Relaxed structures: TaNbCo

In TaNbCo, every Co atom was replaced by Ni, Ru or Pt. Each began in the structure of TaNbCo, and the atoms and the lattice relaxed within its symmetry.

TaNbNi (Fmmm), relaxed in r2SCAN+rVV10:
{"group": "Fmmm", "cell": {"a": 4.836, "b": 8.656, "c": 8.824}, "sites": [["Nb", "8h", 0, 0.1579, 0.5], ["Ni", "8f", 0.25, 0.25, 0.25], ["Ta", "8i", 0, 0, 0.1592]]}

TaNbRu (Fmmm), relaxed in PBEsol:
{"group": "Fmmm", "cell": {"a": 5.311, "b": 8.704, "c": 8.752}, "sites": [["Nb", "8h", 0, 0.1578, 0.5], ["Ru", "8f", 0.25, 0.25, 0.25], ["Ta", "8i", 0, 0, 0.1612]]}

TaNbRu (Fmmm), relaxed in r2SCAN+rVV10:
{"group": "Fmmm", "cell": {"a": 5.359, "b": 8.696, "c": 8.784}, "sites": [["Nb", "8h", 0, 0.1588, 0.5], ["Ru", "8f", 0.25, 0.25, 0.25], ["Ta", "8i", 0, 0, 0.1617]]}

TaNbPt (Fmmm), relaxed in r2SCAN+rVV10:
{"group": "Fmmm", "cell": {"a": 5.17, "b": 8.944, "c": 9.084}, "sites": [["Nb", "8h", 0, 0.1524, 0.5], ["Pt", "8f", 0.25, 0.25, 0.25], ["Ta", "8i", 0, 0, 0.1547]]}

TaNbPt (Fmmm), held on the lattice of TaNbCo, relaxed in r2SCAN:
{"group": "Fmmm", "cell": {"a": 4.988, "b": 8.476, "c": 8.716}, "sites": [["Nb", "8h", 0, 0.1506, 0.5], ["Pt", "8f", 0.25, 0.25, 0.25], ["Ta", "8i", 0, 0, 0.1514]]}

TaNbPt (Fmmm), held on the lattice of TaNbCo, relaxed in PBEsol:
{"group": "Fmmm", "cell": {"a": 4.933, "b": 8.49, "c": 8.636}, "sites": [["Nb", "8h", 0, 0.1501, 0.5], ["Pt", "8f", 0.25, 0.25, 0.25], ["Ta", "8i", 0, 0, 0.1515]]}

TaNbPt (Fmmm), held on the lattice of TaNbCo, relaxed in r2SCAN+rVV10:
{"group": "Fmmm", "cell": {"a": 4.973, "b": 8.458, "c": 8.69}, "sites": [["Nb", "8h", 0, 0.1505, 0.5], ["Pt", "8f", 0.25, 0.25, 0.25], ["Ta", "8i", 0, 0, 0.1514]]}
